Relaxed point defects in In2SiO5 (P-1)

Each is one defect in a periodic cell, named by the atoms that it adds and removes. Nearby atoms may have rearranged, and its site needn't be the most stable one. Unless it was free, the lattice is the bulk crystal's, which may come from another functional.

One interstitial In atom (In25O60Si12, charge +2, atomic moments summing to 0.8 μB), loosely relaxed in r2SCAN:
97
Lattice="1.1067 -8.6813 6.2092 4.1474 7.9091 6.1212 -8.9009 -0.4049 6.152" pbc="T T T"
O -0.958 -1.172 2.074
O -3.041 0.231 3.07
O 1.113 -3.348 3.981
O -0.25 0.83 4.148
Si 1.255 0.216 4.464
O 2.211 1.529 4.741
O -3.939 -2.591 4.823
In -2.138 0.114 4.988
O -2.761 2.173 4.99
Si -2.388 -3.113 5.107
Si 2.976 5.192 5.121
O -1.484 -1.778 5.414
O -6.472 -0.752 5.694
O 1.201 -0.778 5.753
In 1.856 -2.856 5.903
O -0.177 3.322 5.99
O -2.321 -4.105 6.396
In -4.683 1.828 6.384
O 2.993 4.216 6.414
In -1.989 -6.227 6.462
O -3.641 -0.021 6.597
In -2.325 3.388 6.644
O -0.91 1.012 6.94
O 1.294 -7.31 6.988
In -7.962 -0.909 7.35
In -0.314 -0.942 7.313
Si 0.076 2.276 7.266
O 0.289 -2.969 7.393
O -7.401 -2.936 7.397
O -6.317 1.686 7.611
O 1.581 1.828 7.567
O 0.725 6.035 7.643
O -4.676 -2.283 7.668
Si -3.679 -1.007 7.91
Si 1.7 7.344 7.89
O -2.186 -1.603 8.217
O -3.555 2.633 8.278
O -1.217 -5.738 8.417
In -1.562 -3.617 8.441
O -0.619 3.096 8.526
In 3.785 4.713 8.457
O 1.792 -5.165 8.627
O -5.872 -5.227 8.668
In -4.081 4.768 8.671
In -6.055 -3.023 9.075
In 1.628 -2.965 9.053
In -0.655 5.332 9.051
O -4.241 -0.179 9.199
O 3.418 -0.191 9.211
O -7.071 -0.964 9.302
O 0.581 -0.97 9.271
In -2.985 -6.42 9.433
In -5.309 1.771 9.457
In 2.461 1.856 9.466
O 2.219 4.058 9.835
O -3.1 -4.245 9.85
O -5.52 3.946 9.916
In 0.316 -5.867 9.958
In -7.414 -5.865 10.072
In -2.064 2.462 10.117
O -2.427 4.571 10.07
O -0.076 -3.765 10.179
O -1.477 0.45 10.25
Si -5.407 -8.532 10.545
Si 0.025 -0.137 10.557
O -4.431 -7.208 10.741
O 1.004 1.155 10.809
O 2.588 -2.899 10.94
O -5.144 -3.046 10.979
In -3.351 -0.255 11.148
O -3.93 1.791 11.077
O 3.767 1.783 11.137
Si -3.592 -3.506 11.228
In 4.297 -0.265 11.176
O -4.983 6.104 11.481
O -2.701 -2.171 11.555
O -0.021 -1.102 11.877
In 0.81 -3.051 12.018
In -1.678 5.077 12.042
O -6.639 -5.409 12.128
O -1.338 2.955 12.122
O -3.394 -4.559 12.5
In -5.438 1.692 12.613
O -4.858 -0.393 12.743
O 2.8 -0.396 12.771
O -2.185 0.618 13.07
Si -6.711 -6.383 13.422
In -1.549 -1.306 13.422
Si -1.27 1.939 13.4
O -0.847 -3.35 13.476
O 0.278 1.418 13.665
O -5.855 -2.705 13.803
Si -4.923 -1.368 14.044
O -3.411 -1.969 14.348
O -4.726 2.195 14.542
O -0.68 -1.426 15.375
O -2.741 -0.003 16.399

O in place of one Si atom (In24O61Si11, charge +2), loosely relaxed in r2SCAN:
96
Lattice="1.1067 -8.6813 6.2092 4.1474 7.9091 6.1212 -8.9009 -0.4049 6.152" pbc="T T T"
O -0.943 -1.33 2.24
O -3.025 0.174 3.125
O -0.272 0.862 4.082
Si 1.222 0.245 4.389
O 2.203 1.533 4.653
O -3.93 -2.602 4.788
O -2.747 2.204 4.947
Si 2.967 5.162 5.045
Si -2.376 -3.082 5.089
In -2.152 0.18 5.069
O -1.487 -1.743 5.4
O 1.177 -0.727 5.7
O -6.55 -0.767 5.759
In 1.856 -2.741 5.891
O -0.117 3.329 5.947
O 3.012 4.181 6.341
O -2.29 -4.063 6.394
In -4.325 2.075 6.439
In -1.893 -6.141 6.451
O -3.66 0 6.617
O -0.962 1.006 6.915
O 0.422 -7.739 7.009
Si -0.057 2.334 7.241
In -8.038 -0.963 7.316
In -0.331 -0.905 7.309
O -7.404 -2.993 7.406
O 0.323 -2.916 7.392
O -6.197 1.598 7.538
O 1.491 1.82 7.525
O -4.668 -2.296 7.637
O 0.704 6.056 7.604
Si -3.693 -0.998 7.909
Si 1.748 7.196 8.066
O -2.188 -1.596 8.216
O -1.197 -5.715 8.409
O -3.549 2.572 8.362
In 3.812 4.607 8.395
In -3.91 4.679 8.407
O 1.937 -5.138 8.527
In -1.562 -3.595 8.454
O -5.834 -5.242 8.64
O -0.525 3.077 8.627
In -0.699 5.276 9.026
In -6.027 -3.024 9.053
In 1.658 -2.799 9.074
O 3.376 -0.204 9.109
O -7.135 -0.986 9.242
O -4.252 -0.222 9.226
O 0.585 -0.916 9.265
In -5.282 1.818 9.416
In 2.361 1.857 9.417
In -2.971 -6.431 9.469
O -5.472 4.028 9.805
In -7.437 -5.919 9.919
O -3.087 -4.232 9.881
O 2.268 4.035 9.854
In 0.19 -5.849 10.134
O -0.007 -3.756 10.065
In -2.084 2.46 10.052
O -2.444 4.564 10.088
O -7.72 -3.862 10.183
O -1.43 0.462 10.301
Si 0.048 -0.162 10.611
Si -5.297 -8.474 10.663
O -4.333 -7.171 10.889
In 4.389 -0.345 10.905
O 1.09 1.077 10.896
O -5.149 -3.027 10.957
O 2.54 -2.94 10.965
O 3.782 1.707 11.042
In -3.319 -0.238 11.144
O -3.936 1.783 11.095
Si -3.586 -3.491 11.261
O -5.031 6.091 11.515
O -2.696 -2.154 11.578
O 0.034 -1.181 11.883
In -1.679 5.049 12.022
In 0.654 -3.247 12.059
O -1.292 2.927 12.094
O -6.574 -5.405 12.434
In -5.541 1.646 12.543
O -3.539 -4.48 12.56
O -4.841 -0.405 12.698
O 3.177 -0.405 12.969
O -2.116 0.588 13.099
Si -1.204 1.923 13.373
O -6.688 -6.203 13.506
In -1.487 -1.32 13.497
O -0.908 -3.336 13.552
O 0.354 1.424 13.665
O -5.847 -2.695 13.752
Si -4.879 -1.392 13.978
O -3.398 -1.967 14.403
O -4.765 2.122 14.483
O -0.621 -1.374 15.478
O -2.644 0.073 16.486

O in place of one Si atom (In24O61Si11, charge -2), loosely relaxed in r2SCAN:
96
Lattice="1.1067 -8.6813 6.2092 4.1474 7.9091 6.1212 -8.9009 -0.4049 6.152" pbc="T T T"
O -0.886 -1.064 2.002
O -2.999 0.196 3.069
In -0.752 2.823 3.972
O -0.234 0.773 4.233
Si 1.25 0.159 4.562
O -3.913 -2.615 4.773
O 2.225 1.43 4.824
O -2.747 2.145 5.019
Si -2.354 -3.095 5.062
In -2.134 0.149 5.053
Si 3.029 5.333 5.068
O -1.457 -1.771 5.403
O -6.416 -0.771 5.573
O 1.227 -0.858 5.832
In 1.861 -2.962 5.905
O -0.157 3.346 6.045
O -2.249 -4.113 6.336
O 3.101 4.277 6.311
In -1.952 -6.223 6.464
In -4.457 1.884 6.511
O -3.57 -0.115 6.649
O 1.199 -7.248 6.702
O 1.33 -5.833 6.875
O -0.91 0.948 6.996
Si -0.069 2.316 7.295
O 0.372 -3.062 7.433
O -7.33 -2.712 7.392
In -0.251 -0.988 7.372
In -7.51 -0.468 7.424
O 1.505 1.874 7.542
O -4.585 -2.445 7.561
O -6.084 1.138 7.632
O 0.755 6.022 7.63
Si -3.629 -1.146 7.909
Si 1.731 7.345 7.866
O -2.107 -1.709 8.19
O 4.14 2.674 8.321
In -3.869 4.664 8.328
In 3.868 4.855 8.34
O -1.156 -5.766 8.434
O -3.697 2.565 8.389
In -1.501 -3.683 8.478
O -5.912 -5.183 8.595
O -0.562 3.043 8.68
In -0.669 5.286 9
In 1.765 -3.183 9.098
In -5.998 -2.964 9.057
O 3.434 -0.163 9.157
O 0.598 -0.991 9.293
O -4.252 -0.564 9.263
O 2.181 -5.215 9.393
O -7.097 -1.044 9.422
In 2.37 1.932 9.413
In -5.816 2.157 9.394
In -2.898 -6.463 9.5
O 2.284 4.128 9.775
O -5.404 4.229 9.814
O -3.09 -4.258 9.874
In -7.46 -5.874 9.952
In -2.22 2.43 10.008
O -2.43 4.574 10.031
O -7.768 -3.746 10.088
O -0.089 -3.734 10.157
O -1.497 0.427 10.258
Si -5.335 -8.45 10.507
Si 0.013 -0.162 10.564
O -4.365 -7.161 10.821
O 0.997 1.133 10.823
O -5.17 -3.136 10.976
O 2.589 -2.795 11.028
O -4.066 1.771 10.986
O 3.704 1.8 11.015
In -3.423 -0.251 11.107
In 4.286 -0.249 11.106
Si -3.594 -3.554 11.266
O -4.942 6.217 11.494
O -2.754 -2.183 11.584
O -0.03 -1.139 11.874
O -6.689 -5.593 12.031
In -1.71 5.064 11.974
In 0.708 -3.186 12.058
O -1.384 2.928 12.057
O -3.548 -4.569 12.54
In -5.477 1.713 12.58
O -4.846 -0.402 12.748
O 2.762 -0.365 12.763
O -2.146 0.618 13.07
In -1.542 -1.317 13.423
Si -1.25 1.958 13.364
O -0.896 -3.338 13.52
O 0.308 1.508 13.699
O -5.87 -2.709 13.79
Si -4.902 -1.402 14.032
O -3.402 -2.007 14.333
O -0.584 -1.325 15.333
O -2.685 0.029 16.29

O in place of one Si atom (In24O61Si11, charge -4), loosely relaxed in r2SCAN:
96
Lattice="1.1067 -8.6813 6.2092 4.1474 7.9091 6.1212 -8.9009 -0.4049 6.152" pbc="T T T"
O -1.152 -1.325 2.095
In 0.619 -0.189 2.195
O -3.178 0.135 3.037
O -0.459 0.755 3.712
O 1.058 -3.307 3.926
In -0.206 2.728 4.094
O 1.901 2.23 4.614
O -4.001 -2.677 4.788
In -2.053 0.137 4.919
Si -2.432 -3.147 5.029
O -2.674 2.135 4.977
Si 2.941 5.163 5.01
O -1.531 -1.815 5.3
O -6.434 -0.686 5.612
In 1.831 -2.736 5.884
O 1.311 -0.796 6.094
O -0.189 3.333 6.17
O -2.317 -4.145 6.308
In 3.061 1.983 6.315
O 3.069 4.206 6.33
In -4.204 1.99 6.418
In -1.991 -6.265 6.46
O -3.6 -0.091 6.563
O 1.47 -7.301 6.945
O -1.034 0.969 7.012
In -0.268 -0.966 7.317
O -6.116 2.098 7.339
O 0.285 -3.066 7.444
Si -0.162 2.281 7.399
O -7.5 -2.615 7.569
O -4.62 -2.348 7.629
O 0.567 5.983 7.602
O 1.391 1.801 7.668
Si -3.6 -1.071 7.871
Si 1.551 7.264 7.864
O -2.114 -1.737 8.111
O -1.211 -5.798 8.318
In 3.802 4.624 8.314
In -1.475 -3.735 8.422
O -3.608 2.526 8.414
In -3.99 4.642 8.401
O 1.826 -5.171 8.531
O -6.284 -0.111 8.533
O -5.941 -5.168 8.662
O -0.652 3.035 8.764
In -6.008 -2.979 9.09
In 1.644 -3.028 9.066
In -0.793 5.269 9.068
O -3.926 -0.242 9.207
O 3.447 -0.248 9.297
O 0.517 -1.042 9.357
In -5.474 1.738 9.365
In -2.831 -6.451 9.471
In 2.462 1.774 9.452
O -6.518 -1.001 9.756
O -5.505 4.05 9.761
O 2.208 3.993 9.779
O -3.041 -4.237 9.859
In -7.487 -5.81 10.038
In -2.249 2.454 10.138
O -2.549 4.587 10.127
O -0.012 -3.938 10.162
O -1.475 0.471 10.397
Si -5.287 -8.411 10.558
Si -0.002 -0.188 10.631
O -4.31 -7.115 10.797
O 1.029 1.073 10.85
O -5.102 -3.125 10.996
O 2.467 -3.076 10.997
O -4.107 1.705 11.095
O 3.777 1.737 11.127
In -3.422 -0.265 11.21
Si -3.54 -3.531 11.25
In 4.521 -0.251 11.301
O -5.063 6.073 11.393
O -2.689 -2.159 11.564
O -0.032 -1.17 11.939
O -6.779 -5.315 12.034
In 0.546 -3.267 12.068
In -1.885 5.243 12.083
O -1.507 3.019 12.164
O -3.394 -4.518 12.523
O -4.884 -0.402 12.824
O 2.824 -0.437 12.786
O -2.175 0.626 13.118
Si -6.595 -6.304 13.308
Si -1.307 1.984 13.414
In -1.555 -1.307 13.492
O -0.995 -3.36 13.583
O 0.245 1.515 13.698
O -5.794 -2.777 13.878
Si -4.921 -1.41 14.11
O -3.398 -1.983 14.369
O -4.799 2.111 14.452
O -0.616 -1.322 15.365
O -2.642 0.109 16.357

O in place of one Si atom (In24O61Si11, charge -6), loosely relaxed in r2SCAN:
96
Lattice="1.1067 -8.6813 6.2092 4.1474 7.9091 6.1212 -8.9009 -0.4049 6.152" pbc="T T T"
O -0.97 -1.265 2.039
O -3.078 0.088 3.016
O 0.978 3.072 3.18
In -0.915 2.77 4.003
O -0.389 0.74 4.267
Si 1.124 0.205 4.549
O -3.99 -2.658 4.788
In -2.333 0.094 4.949
O 2.174 1.398 4.861
Si 2.937 5.23 4.914
O -2.829 2.174 4.965
Si -2.427 -3.123 5.112
O -0.384 -6.054 5.153
O -1.565 -1.773 5.418
O -6.457 -0.95 5.552
In 1.938 -2.606 5.933
O 1.09 -0.714 5.882
O -0.165 3.329 6.059
O 3.041 4.239 6.184
O -2.351 -4.128 6.395
In -4.422 1.941 6.502
In -1.992 -6.31 6.568
O -3.627 -0.125 6.615
O 1.327 -7.366 6.69
O -1.009 1.023 7.035
Si -0.084 2.328 7.336
O 0.272 -2.903 7.433
In -7.49 -0.5 7.448
O -7.336 -2.748 7.48
In -0.349 -0.885 7.453
O -6.039 1.133 7.549
O -4.678 -2.405 7.649
O 0.688 5.925 7.573
O 1.456 1.86 7.654
O 2.962 -2.088 7.801
Si -3.711 -1.102 7.914
Si 1.69 7.212 7.867
O -6.177 -5.2 8.238
O -2.199 -1.649 8.212
O 4.047 2.702 8.293
In -3.906 4.667 8.339
In -1.451 -3.617 8.421
O -3.672 2.546 8.371
O -1.325 -5.767 8.496
In 3.971 4.75 8.482
O -0.606 3.064 8.702
In 1.887 -3.661 8.772
In -0.733 5.234 8.985
In -5.955 -3.368 9.146
O -4.262 -0.311 9.19
O 0.618 -0.818 9.263
O 3.536 -0.047 9.344
In -5.765 1.956 9.382
O -7.218 -1.039 9.456
In 2.536 1.933 9.521
In -3.25 -6.098 9.595
O -5.544 4.09 9.64
O -2.937 -3.962 9.847
O 2.25 4.096 9.857
O -0.008 -3.798 10.049
In -2.276 2.347 9.963
O -2.509 4.516 10.041
O -7.701 -3.916 10.293
O -1.513 0.405 10.257
Si -5.288 -8.6 10.514
O -4.95 -4.962 10.593
Si 0.018 -0.114 10.56
O 2.51 -2.953 10.819
O -4.118 -7.535 10.86
O 1.024 1.163 10.888
O -5.125 -2.529 10.965
O -4.128 1.71 10.989
In -3.582 -0.38 11.131
Si -3.833 -3.622 11.221
O -4.992 6.078 11.249
In -7.03 -5.98 11.332
In 4.386 -0.269 11.269
O -2.811 -2.219 11.676
O -0.008 -1.158 11.83
In 0.717 -3.207 11.942
O -1.32 2.832 11.878
In -1.768 4.934 12.032
O -3.522 -4.512 12.595
In -5.564 1.742 12.611
O 2.753 -0.487 12.769
O -6.55 -4.85 12.925
O -4.872 -0.315 12.898
O -2.148 0.506 12.898
Si -1.338 1.877 13.22
In -1.588 -1.419 13.321
O -0.9 -3.413 13.465
O 0.204 1.474 13.714
Si -4.89 -1.295 14.194
O -3.409 -1.963 14.443
O -0.685 -1.467 15.285
O -2.527 0.134 16.392

O in place of one Si atom (In24O61Si11, charge +1, atomic moments summing to 0.9 μB), loosely relaxed in r2SCAN:
96
Lattice="1.1067 -8.6813 6.2092 4.1474 7.9091 6.1212 -8.9009 -0.4049 6.152" pbc="T T T"
O -0.863 -1.248 2.273
O -3.001 0.186 3.119
O -0.262 0.886 4.127
Si 1.217 0.274 4.508
O 2.181 1.574 4.729
O -3.927 -2.616 4.78
O -2.787 2.183 4.979
Si 2.976 5.141 4.978
Si -2.364 -3.081 5.075
In -2.145 0.178 5.082
O -1.483 -1.744 5.411
O -6.524 -0.797 5.629
O 1.161 -0.682 5.824
In 1.82 -2.701 5.884
O -0.117 3.339 5.975
O 3.061 4.201 6.308
O -2.269 -4.076 6.373
In -1.875 -6.156 6.453
In -4.486 1.939 6.48
O -3.62 -0.055 6.627
O -0.96 1.021 6.949
O 0.474 -7.748 6.968
O 1.822 -5.679 7.269
Si -0.046 2.342 7.266
O 0.294 -2.905 7.405
O -7.36 -2.785 7.417
In -0.357 -0.891 7.369
In -7.657 -0.583 7.46
O 1.507 1.849 7.542
O -4.645 -2.333 7.616
O -6.193 1.131 7.593
O 0.761 6.055 7.619
Si -3.68 -1.041 7.918
Si 1.814 7.201 8.08
O -2.176 -1.626 8.246
O -3.592 2.52 8.342
In 3.881 4.714 8.331
O -1.189 -5.727 8.416
In -3.94 4.622 8.383
O 1.821 -5.079 8.501
In -1.563 -3.616 8.453
O -5.856 -5.231 8.628
O -0.52 3.078 8.651
In -0.687 5.276 9.018
In -5.997 -3.019 9.057
In 1.638 -2.827 9.068
O 3.404 -0.169 9.102
O 0.607 -0.915 9.289
O -4.224 -0.315 9.261
O -7.085 -1.015 9.44
In -5.342 1.709 9.376
In 2.394 1.909 9.421
In -2.959 -6.442 9.47
O -5.525 3.947 9.748
O 2.301 4.07 9.832
O -3.099 -4.25 9.883
In -7.449 -5.874 9.959
In -2.123 2.444 10.02
O -0.049 -3.74 10.1
O -2.456 4.553 10.052
In 0.154 -5.829 10.193
O -7.723 -3.809 10.153
O -1.418 0.456 10.302
Si -5.306 -8.474 10.573
Si 0.067 -0.148 10.623
O -4.366 -7.165 10.845
O 2.525 -2.989 10.946
In 4.425 -0.363 10.904
O 1.107 1.094 10.893
O -5.155 -3.051 10.974
O 3.795 1.706 11.042
O -3.95 1.747 11.053
In -3.306 -0.266 11.151
Si -3.599 -3.536 11.279
O -5.014 6.052 11.355
O -2.702 -2.198 11.601
O 0.052 -1.161 11.899
In -1.717 5.048 11.999
In 0.683 -3.229 12.074
O -1.334 2.924 12.085
O -6.725 -5.301 12.37
O -3.581 -4.554 12.558
In -5.5 1.677 12.556
O -4.831 -0.403 12.695
O 3.222 -0.418 12.964
O -2.11 0.582 13.091
Si -1.213 1.927 13.368
O -0.893 -3.357 13.541
In -1.509 -1.348 13.466
O 0.353 1.455 13.663
O -5.87 -2.676 13.755
Si -4.883 -1.389 13.98
O -3.407 -2.003 14.379
O -4.738 2.197 14.477
O -0.592 -1.352 15.396
O -2.645 0.088 16.419

O in place of one Si atom (In24O61Si11, charge -1, atomic moments summing to 0.9 μB), loosely relaxed in r2SCAN:
96
Lattice="1.1067 -8.6813 6.2092 4.1474 7.9091 6.1212 -8.9009 -0.4049 6.152" pbc="T T T"
O -0.856 -1.05 1.985
O -2.988 0.203 3.054
In -0.783 2.834 3.958
O -0.238 0.79 4.202
Si 1.245 0.19 4.555
O -3.91 -2.613 4.771
O 2.206 1.479 4.804
In -2.13 0.147 5.042
O -2.746 2.147 5.002
Si -2.351 -3.092 5.06
Si 3.023 5.302 5.057
O -1.451 -1.769 5.4
O -6.443 -0.778 5.597
O 1.219 -0.808 5.84
In 1.854 -2.88 5.902
O -0.132 3.341 6.012
O -2.256 -4.114 6.331
O 3.103 4.269 6.315
In -1.974 -6.225 6.463
In -4.441 1.884 6.5
O -3.571 -0.112 6.634
O 1.176 -7.163 6.835
O 1.341 -5.786 6.963
O -0.914 0.962 6.977
Si -0.06 2.322 7.279
O 0.36 -3.047 7.41
O -7.328 -2.737 7.407
In -0.273 -0.972 7.373
In -7.507 -0.504 7.449
O 1.509 1.874 7.541
O -4.594 -2.426 7.572
O -6.094 1.123 7.613
O 0.77 6.027 7.622
Si -3.634 -1.126 7.908
Si 1.748 7.347 7.857
O -2.116 -1.699 8.197
In -3.874 4.662 8.337
In 3.863 4.848 8.336
O -1.167 -5.758 8.425
O -3.679 2.554 8.383
In -1.522 -3.679 8.469
O -5.902 -5.202 8.605
O -0.558 3.057 8.657
In -0.662 5.291 8.999
In 1.727 -3.144 9.088
In -5.987 -2.993 9.059
O 2.134 -5.245 9.204
O 3.429 -0.157 9.151
O 0.601 -0.999 9.29
O -4.243 -0.507 9.255
O -7.08 -1.05 9.444
In 2.375 1.936 9.415
In -5.71 2.087 9.385
In -2.912 -6.464 9.496
O 2.296 4.128 9.776
O -5.427 4.179 9.807
In -7.47 -5.894 9.917
O -3.098 -4.261 9.879
In -2.196 2.432 10.007
O -2.428 4.57 10.033
O -7.75 -3.789 10.121
O -0.095 -3.733 10.147
O -1.484 0.428 10.259
Si -5.342 -8.454 10.531
Si 0.021 -0.168 10.564
O -4.376 -7.159 10.832
O 1.01 1.125 10.818
O -5.172 -3.138 10.984
O 2.575 -2.852 11.008
O -4.045 1.766 10.996
O 3.731 1.789 11.033
In -3.402 -0.258 11.11
In 4.27 -0.268 11.092
Si -3.594 -3.558 11.275
O -4.959 6.201 11.473
O -2.751 -2.189 11.59
O -0.02 -1.143 11.876
In -1.703 5.056 11.976
O -6.716 -5.609 12.148
In 0.701 -3.195 12.058
O -1.372 2.924 12.064
O -3.555 -4.573 12.55
In -5.479 1.708 12.578
O -4.849 -0.404 12.737
O 2.793 -0.363 12.749
O -2.151 0.611 13.078
In -1.539 -1.322 13.427
Si -1.249 1.947 13.363
O -0.892 -3.337 13.524
O 0.306 1.488 13.696
O -5.873 -2.703 13.79
Si -4.9 -1.396 14.027
O -3.404 -2.002 14.345
O -4.762 2.264 14.473
O -0.602 -1.324 15.352
O -2.701 0.038 16.357

O in place of one Si atom (In24O61Si11, charge -3, atomic moments summing to 0.9 μB), loosely relaxed in r2SCAN:
96
Lattice="1.1067 -8.6813 6.2092 4.1474 7.9091 6.1212 -8.9009 -0.4049 6.152" pbc="T T T"
In 0.546 -0.196 1.984
O -1.197 -1.344 2.092
O -3.2 0.128 3.023
O -0.41 0.751 3.641
O 1.075 -3.338 3.929
In -0.134 2.707 4.095
O 1.936 2.303 4.657
O -4.003 -2.659 4.792
In -2.017 0.138 4.86
Si -2.439 -3.139 5.036
O -2.665 2.122 4.969
Si 2.958 5.199 5.045
O -1.52 -1.814 5.302
O -6.443 -0.672 5.669
In 1.851 -2.781 5.887
O 1.301 -0.824 5.995
O -0.197 3.33 6.16
O -2.334 -4.134 6.316
In 3.118 2.024 6.341
In -4.184 1.969 6.422
O 3.114 4.23 6.353
In -2.022 -6.261 6.451
O -3.576 -0.11 6.515
O 1.449 -7.274 6.905
O -1.004 0.956 6.979
In -0.281 -0.982 7.268
O 0.3 -3.06 7.43
O -6.115 1.913 7.381
Si -0.152 2.275 7.385
O -7.478 -2.561 7.627
O -4.661 -2.308 7.644
O 0.547 5.972 7.582
O 1.407 1.805 7.65
Si -3.593 -1.058 7.839
Si 1.515 7.261 7.843
O -2.126 -1.738 8.124
O -1.218 -5.805 8.304
O 4.098 2.524 8.312
In -1.462 -3.743 8.427
O -3.61 2.558 8.411
In 3.787 4.636 8.36
O 1.9 -5.161 8.525
O -5.945 -5.201 8.657
O -0.646 3.027 8.751
O -6.511 -0.142 9.049
In -5.991 -3.077 9.082
In 1.656 -3.006 9.074
O -3.988 -0.172 9.121
In -0.788 5.268 9.058
O 0.512 -1.03 9.313
O 3.434 -0.229 9.27
In -5.456 1.879 9.402
In -2.836 -6.458 9.475
In 2.423 1.785 9.458
O 2.196 4.001 9.783
O -5.471 4.117 9.781
O -3.037 -4.25 9.857
In -7.489 -5.847 10.043
O 0.023 -3.96 10.137
O -6.27 -1.022 10.064
In -2.232 2.455 10.134
O -2.537 4.585 10.13
O -1.505 0.454 10.362
Si -5.294 -8.419 10.585
Si -0.024 -0.195 10.597
O -4.316 -7.122 10.809
O 0.996 1.073 10.842
O -5.106 -3.15 10.976
O 2.487 -3.046 11.009
In -3.469 -0.285 11.142
O -4.089 1.715 11.092
O 3.758 1.747 11.118
Si -3.542 -3.55 11.247
In 4.458 -0.25 11.245
O -5.046 6.107 11.477
O -2.72 -2.161 11.552
O -0.055 -1.182 11.901
O -6.703 -5.336 12.03
In 0.535 -3.274 12.051
In -1.866 5.246 12.068
O -1.507 3.029 12.173
O -3.432 -4.538 12.526
O -4.894 -0.388 12.801
O 2.806 -0.437 12.771
O -2.191 0.625 13.098
Si -6.558 -6.321 13.307
Si -1.309 1.965 13.399
In -1.55 -1.291 13.486
O -1.003 -3.348 13.573
O 0.236 1.49 13.695
O -5.806 -2.755 13.859
Si -4.922 -1.392 14.086
O -3.404 -1.964 14.358
In -2.857 -4.011 14.59
O -0.645 -1.348 15.394
O -2.654 0.087 16.371

O in place of one Si atom (In24O61Si11, charge -5, atomic moments summing to 0.9 μB), loosely relaxed in r2SCAN:
96
Lattice="1.1067 -8.6813 6.2092 4.1474 7.9091 6.1212 -8.9009 -0.4049 6.152" pbc="T T T"
O -1.058 -1.225 2.112
O -3.079 0.2 3.067
In -0.77 2.754 3.893
O 1.052 -3.26 3.962
O -0.252 0.727 4.271
Si 1.249 0.147 4.573
O -3.97 -2.657 4.812
O 2.218 1.416 4.878
In -2.176 0.117 4.997
O -2.735 2.16 4.988
Si 2.984 5.231 5.039
Si -2.405 -3.141 5.093
O -1.512 -1.805 5.402
O -6.43 -0.84 5.551
O 1.221 -0.861 5.846
In 1.995 -2.892 5.896
O -0.142 3.278 6.046
O 3.089 4.214 6.32
O -2.317 -4.13 6.389
In -1.966 -6.278 6.509
O -3.602 -0.102 6.533
In -4.457 1.961 6.475
O 1.026 -7.494 7.024
O -0.917 0.919 7.01
Si -0.065 2.277 7.32
O 0.343 -3.044 7.446
O -7.354 -2.72 7.439
In -0.262 -1.013 7.374
In -7.515 -0.45 7.431
O -4.661 -2.333 7.627
O -6.043 1.151 7.56
O 1.502 1.839 7.619
O 0.642 5.966 7.654
Si -3.657 -1.047 7.857
Si 1.632 7.281 7.891
O -2.162 -1.673 8.157
O -1.212 -5.751 8.447
O -6.096 -5.191 8.445
O -3.67 2.544 8.382
O 4.14 2.644 8.415
In -3.908 4.638 8.357
In 3.853 4.79 8.388
In -1.521 -3.641 8.494
O -0.603 2.997 8.689
In 1.766 -3.336 9.039
In -0.739 5.217 9.035
In -6.002 -3.032 9.146
O -4.142 -0.202 9.117
O 2.152 -5.363 9.287
O 0.584 -0.985 9.29
O -7.067 -0.995 9.423
O 3.458 -0.213 9.367
In -5.725 1.978 9.39
In -2.968 -6.351 9.525
In 2.445 1.846 9.494
O -3.108 -4.166 9.842
O -5.457 4.082 9.801
O 2.211 4.051 9.825
In -2.255 2.324 10.019
O -0.085 -3.796 10.14
O -2.482 4.497 10.07
In -7.321 -5.775 10.193
O -1.522 0.359 10.29
Si -5.331 -8.502 10.505
Si -0.005 -0.196 10.576
O -4.304 -7.266 10.812
O -5.336 -4.494 10.83
O -4.969 -2.227 10.913
O 0.974 1.105 10.857
O 2.529 -2.971 11.008
O -4.079 1.669 11.04
In -3.595 -0.454 11.095
Si -3.859 -3.546 11.23
O 3.719 1.828 11.153
In 4.409 -0.218 11.362
O -4.99 6.104 11.386
O -2.692 -2.274 11.642
O -0.025 -1.206 11.864
O -1.378 2.876 12.009
In -1.767 5.012 12.025
In 0.661 -3.264 12.055
O -6.853 -5.392 12.256
O -3.572 -4.505 12.593
In -5.464 1.693 12.656
O 2.613 -0.466 12.772
O -4.84 -0.349 12.954
O -2.136 0.541 13.033
Si -1.312 1.906 13.328
In -1.592 -1.411 13.358
O -0.919 -3.426 13.539
O 0.253 1.521 13.727
O -5.866 -2.672 13.867
Si -4.893 -1.383 14.202
O -3.401 -2.021 14.439
O -0.652 -1.388 15.31
O -2.651 0.078 16.374
